Relaxed surfaces of Ti3GeSi2 (Pnma)

Miller indices refer to the conventional cell with roughly a = 6.6 Å, b = 10.9 Å, c = 5.0 Å. A slab's termination, or an adsorbate's site, needn't be the most stable one. Unless it was free, the lattice is the bulk crystal's, which may come from another functional.

A (230) slab (12 Ge, 24 Si and 36 Ti atoms), relaxed in RPBE:
72
Lattice="5.0851 0 0 0 29.887 0 0 0 20.4591" pbc="T T F"
Ge 4.303 0.352 7.184
Ge 3.325 15.296 7.184
Si 3.305 5.31 7.298
Si 4.291 10.321 7.274
Si 4.323 20.253 7.298
Si 3.336 25.264 7.274
Ti 4.479 2.909 7.639
Ti 3.148 17.853 7.639
Ti 3.203 7.844 7.665
Ge 0.726 8.456 7.745
Ti 4.469 12.839 7.669
Ti 4.425 22.787 7.665
Ge 1.816 23.4 7.745
Ti 3.159 27.783 7.669
Si 1.847 3.499 7.877
Si 0.696 18.442 7.877
Ti 1.87 10.858 8.033
Si 1.845 13.464 7.952
Ti 0.673 25.801 8.033
Si 0.698 28.408 7.952
Ti 1.855 0.877 8.097
Ti 0.67 5.823 8.089
Ti 0.687 15.821 8.097
Ti 1.872 20.766 8.089
Si 4.409 7.548 9.829
Si 3.24 12.543 9.818
Si 3.218 22.491 9.829
Si 4.387 27.486 9.818
Ge 3.288 2.599 9.855
Ge 4.339 17.542 9.855
Ti 4.469 0.181 10.004
Ti 3.155 5.232 9.996
Ti 4.402 10.149 9.983
Ti 3.159 15.125 10.004
Ti 4.472 20.175 9.996
Ti 3.226 25.093 9.983
Ti 0.683 3.148 10.476
Ti 1.93 8.066 10.463
Ti 0.616 13.117 10.455
Ti 1.859 18.092 10.476
Ti 0.613 23.01 10.463
Ti 1.926 28.06 10.455
Si 1.845 0.755 10.641
Si 0.676 5.75 10.63
Ge 1.797 10.699 10.604
Si 0.698 15.699 10.641
Si 1.867 20.693 10.63
Ge 0.746 25.642 10.604
Ti 3.215 2.44 12.426
Ti 4.415 7.475 12.37
Ti 3.23 12.421 12.362
Ti 4.412 17.384 12.426
Ti 3.213 22.418 12.37
Ti 4.398 27.364 12.362
Si 4.388 14.777 12.507
Si 3.24 29.72 12.507
Si 3.238 9.799 12.582
Si 4.39 24.743 12.582
Ge 4.359 4.841 12.714
Ge 3.269 19.785 12.714
Ti 0.616 0.459 12.79
Ti 1.883 5.454 12.794
Ti 0.606 10.388 12.82
Ti 1.926 15.402 12.79
Ti 0.66 20.398 12.794
Ti 1.937 25.332 12.82
Si 0.794 2.977 13.185
Si 1.78 7.988 13.161
Si 1.749 17.92 13.185
Si 0.762 22.931 13.161
Ge 0.782 12.946 13.275
Ge 1.76 27.889 13.275

A (230) slab with H added as an adsorbate (12 Ge, 1 H, 24 Si and 36 Ti atoms), relaxed in RPBE with the first 36 atoms held:
73
Lattice="5.0851 0 0 0 29.887 0 0 0 20.4591" pbc="T T F"
Ge 4.303 0.352 5.934
Ge 3.325 15.296 5.934
Si 3.305 5.31 6.048
Si 4.291 10.321 6.024
Si 4.323 20.253 6.048
Si 3.336 25.264 6.024
Ti 4.479 2.909 6.389
Ti 3.203 7.844 6.415
Ti 4.469 12.839 6.419
Ti 3.148 17.853 6.389
Ti 4.425 22.787 6.415
Ti 3.159 27.783 6.419
Ge 0.726 8.456 6.495
Ge 1.816 23.4 6.495
Si 1.847 3.499 6.627
Si 0.696 18.442 6.627
Si 1.845 13.464 6.702
Si 0.698 28.408 6.702
Ti 1.855 0.877 6.847
Ti 0.67 5.823 6.839
Ti 1.87 10.858 6.783
Ti 0.687 15.821 6.847
Ti 1.872 20.766 6.839
Ti 0.673 25.801 6.783
Ge 3.288 2.599 8.605
Si 4.409 7.548 8.579
Si 3.24 12.543 8.568
Ge 4.339 17.542 8.605
Si 3.218 22.491 8.579
Si 4.387 27.486 8.568
Ti 3.155 5.232 8.746
Ti 4.402 10.149 8.733
Ti 4.472 20.175 8.746
Ti 3.226 25.093 8.733
Ti 4.469 0.181 8.754
Ti 3.159 15.125 8.754
Ti 0.679 3.143 9.224
Ti 1.927 8.065 9.216
Ti 0.617 13.116 9.204
Ti 1.859 18.089 9.226
Ti 0.613 23.005 9.214
Ti 1.924 28.048 9.194
Si 1.844 0.749 9.39
Si 0.681 5.746 9.379
Ge 1.797 10.699 9.353
Si 0.698 15.698 9.39
Si 1.867 20.691 9.379
Ge 0.743 25.635 9.353
Ti 4.428 7.47 11.124
Ti 3.232 12.42 11.112
Ti 3.21 22.414 11.121
Ti 4.394 27.35 11.113
Ti 3.277 2.379 11.176
Ti 4.412 17.382 11.175
Si 3.236 29.683 11.218
Si 3.248 9.802 11.328
Si 4.389 14.776 11.256
Si 4.385 24.737 11.334
Ge 4.369 4.837 11.464
Ti 1.9 5.494 11.546
Ti 1.928 15.399 11.537
Ge 3.268 19.782 11.464
Ti 0.659 20.393 11.544
Ti 0.613 0.506 11.558
Ti 0.612 10.392 11.57
Ti 1.933 25.326 11.57
Si 0.935 3.048 11.877
Si 1.785 8.006 11.918
Si 1.75 17.918 11.934
Si 0.76 22.927 11.912
Ge 0.785 12.947 12.025
Ge 1.753 27.89 12.02
H 4.715 1.921 12.456

A (230) slab with H added as an adsorbate (12 Ge, 1 H, 24 Si and 36 Ti atoms), relaxed in RPBE with the first 36 atoms held:
73
Lattice="5.0851 0 0 0 29.887 0 0 0 20.4591" pbc="T T F"
Ge 4.303 0.352 5.934
Ge 3.325 15.296 5.934
Si 3.305 5.31 6.048
Si 4.291 10.321 6.024
Si 4.323 20.253 6.048
Si 3.336 25.264 6.024
Ti 4.479 2.909 6.389
Ti 3.203 7.844 6.415
Ti 4.469 12.839 6.419
Ti 3.148 17.853 6.389
Ti 4.425 22.787 6.415
Ti 3.159 27.783 6.419
Ge 0.726 8.456 6.495
Ge 1.816 23.4 6.495
Si 1.847 3.499 6.627
Si 0.696 18.442 6.627
Si 1.845 13.464 6.702
Si 0.698 28.408 6.702
Ti 1.855 0.877 6.847
Ti 0.67 5.823 6.839
Ti 1.87 10.858 6.783
Ti 0.687 15.821 6.847
Ti 1.872 20.766 6.839
Ti 0.673 25.801 6.783
Ge 3.288 2.599 8.605
Si 4.409 7.548 8.579
Si 3.24 12.543 8.568
Ge 4.339 17.542 8.605
Si 3.218 22.491 8.579
Si 4.387 27.486 8.568
Ti 3.155 5.232 8.746
Ti 4.402 10.149 8.733
Ti 4.472 20.175 8.746
Ti 3.226 25.093 8.733
Ti 4.469 0.181 8.754
Ti 3.159 15.125 8.754
Ti 0.684 3.15 9.225
Ti 1.931 8.074 9.192
Ti 0.619 13.127 9.206
Ti 1.859 18.092 9.225
Ti 0.614 23.008 9.213
Ti 1.925 28.06 9.205
Ge 1.774 10.705 9.337
Si 1.845 0.755 9.391
Si 0.687 5.753 9.371
Si 0.699 15.702 9.392
Si 1.867 20.692 9.379
Ge 0.746 25.642 9.354
Ti 4.471 7.508 11.147
Ti 3.233 12.429 11.113
Ti 3.214 22.414 11.12
Ti 4.398 27.362 11.112
Ti 3.218 2.444 11.175
Ti 4.41 17.377 11.176
Si 3.185 9.843 11.266
Si 4.394 14.771 11.255
Si 4.39 24.741 11.333
Si 3.24 29.723 11.257
Ti 0.618 0.456 11.54
Ge 4.371 4.854 11.456
Ti 1.891 5.441 11.533
Ti 1.93 15.389 11.538
Ge 3.268 19.779 11.463
Ti 0.659 20.392 11.543
Ti 0.593 10.335 11.562
Ti 1.938 25.328 11.569
Si 0.796 2.975 11.928
Si 1.848 7.964 11.886
Si 1.749 17.912 11.931
Si 0.763 22.928 11.91
Ge 0.779 12.921 12.024
Ge 1.762 27.888 12.024
H 4.512 9.044 12.306

A (230) slab with N added as an adsorbate (12 Ge, 1 N, 24 Si and 36 Ti atoms), relaxed in RPBE with the first 36 atoms held:
73
Lattice="5.0851 0 0 0 29.887 0 0 0 20.4591" pbc="T T F"
Ge 4.303 0.352 5.934
Ge 3.325 15.296 5.934
Si 3.305 5.31 6.048
Si 4.291 10.321 6.024
Si 4.323 20.253 6.048
Si 3.336 25.264 6.024
Ti 4.479 2.909 6.389
Ti 3.203 7.844 6.415
Ti 4.469 12.839 6.419
Ti 3.148 17.853 6.389
Ti 4.425 22.787 6.415
Ti 3.159 27.783 6.419
Ge 0.726 8.456 6.495
Ge 1.816 23.4 6.495
Si 1.847 3.499 6.627
Si 0.696 18.442 6.627
Si 1.845 13.464 6.702
Si 0.698 28.408 6.702
Ti 1.855 0.877 6.847
Ti 0.67 5.823 6.839
Ti 1.87 10.858 6.783
Ti 0.687 15.821 6.847
Ti 1.872 20.766 6.839
Ti 0.673 25.801 6.783
Ge 3.288 2.599 8.605
Si 4.409 7.548 8.579
Si 3.24 12.543 8.568
Ge 4.339 17.542 8.605
Si 3.218 22.491 8.579
Si 4.387 27.486 8.568
Ti 3.155 5.232 8.746
Ti 4.402 10.149 8.733
Ti 4.472 20.175 8.746
Ti 3.226 25.093 8.733
Ti 4.469 0.181 8.754
Ti 3.159 15.125 8.754
Ti 0.688 3.168 9.207
Ti 1.928 8.078 9.213
Ti 0.616 13.118 9.205
Ti 1.859 18.088 9.227
Ti 0.613 23 9.214
Ti 1.912 28.05 9.194
Si 1.826 0.754 9.392
Si 0.692 5.76 9.377
Ge 1.795 10.707 9.354
Si 0.698 15.699 9.391
Si 1.868 20.688 9.378
Ge 0.741 25.629 9.353
Ti 4.427 7.511 11.112
Ti 3.228 12.43 11.112
Ti 3.211 22.398 11.12
Ti 4.386 27.308 11.115
Si 3.19 29.61 11.133
Ti 4.414 17.38 11.175
Ti 3.381 2.369 11.272
Si 3.24 9.819 11.333
Si 4.388 14.78 11.257
Si 4.387 24.712 11.329
Ge 4.383 4.889 11.372
Ti 1.927 15.397 11.538
Ge 3.267 19.773 11.465
Ti 0.659 20.38 11.543
Ti 0.578 0.473 11.619
Ti 1.912 5.505 11.557
Ti 0.605 10.402 11.569
Ti 1.936 25.3 11.569
Si 1.783 8.018 11.923
Si 1.75 17.912 11.937
Si 0.762 22.907 11.912
Si 0.958 3.089 11.999
Ge 0.78 12.953 12.028
Ge 1.738 27.843 12.054
N 4.81 1.928 12.565

A (230) slab with N added as an adsorbate (12 Ge, 1 N, 24 Si and 36 Ti atoms), relaxed in RPBE with the first 36 atoms held:
73
Lattice="5.0851 0 0 0 29.887 0 0 0 20.4591" pbc="T T F"
Ge 4.303 0.352 5.934
Ge 3.325 15.296 5.934
Si 3.305 5.31 6.048
Si 4.291 10.321 6.024
Si 4.323 20.253 6.048
Si 3.336 25.264 6.024
Ti 4.479 2.909 6.389
Ti 3.203 7.844 6.415
Ti 4.469 12.839 6.419
Ti 3.148 17.853 6.389
Ti 4.425 22.787 6.415
Ti 3.159 27.783 6.419
Ge 0.726 8.456 6.495
Ge 1.816 23.4 6.495
Si 1.847 3.499 6.627
Si 0.696 18.442 6.627
Si 1.845 13.464 6.702
Si 0.698 28.408 6.702
Ti 1.855 0.877 6.847
Ti 0.67 5.823 6.839
Ti 1.87 10.858 6.783
Ti 0.687 15.821 6.847
Ti 1.872 20.766 6.839
Ti 0.673 25.801 6.783
Ge 3.288 2.599 8.605
Si 4.409 7.548 8.579
Si 3.24 12.543 8.568
Ge 4.339 17.542 8.605
Si 3.218 22.491 8.579
Si 4.387 27.486 8.568
Ti 3.155 5.232 8.746
Ti 4.402 10.149 8.733
Ti 4.472 20.175 8.746
Ti 3.226 25.093 8.733
Ti 4.469 0.181 8.754
Ti 3.159 15.125 8.754
Ti 0.683 3.139 9.227
Ti 1.916 8.055 9.198
Ti 0.619 13.137 9.181
Ti 1.858 18.107 9.227
Ti 0.613 23.012 9.213
Ti 1.925 28.056 9.205
Si 1.846 0.75 9.39
Si 0.669 5.738 9.38
Ge 1.773 10.698 9.351
Si 0.712 15.708 9.388
Si 1.865 20.702 9.378
Ge 0.746 25.643 9.353
Ti 4.395 7.415 11.122
Ti 3.211 22.429 11.119
Ti 4.4 27.36 11.112
Ti 3.213 2.419 11.175
Si 3.182 9.676 11.182
Ti 3.39 12.334 11.23
Si 4.399 14.816 11.213
Ti 4.421 17.409 11.173
Si 4.39 24.747 11.333
Si 3.238 29.708 11.254
Ti 0.614 0.438 11.536
Ge 4.355 4.805 11.463
Ti 1.882 5.418 11.545
Ge 3.275 19.805 11.456
Ti 0.661 20.416 11.544
Ti 0.563 10.416 11.641
Ti 1.942 15.486 11.553
Ti 1.939 25.33 11.568
Si 0.793 2.95 11.938
Si 1.747 7.935 11.931
Si 1.744 17.968 11.95
Si 0.763 22.941 11.914
Ge 1.762 27.881 12.027
Ge 0.981 13.088 12.105
N 4.687 11.792 12.575
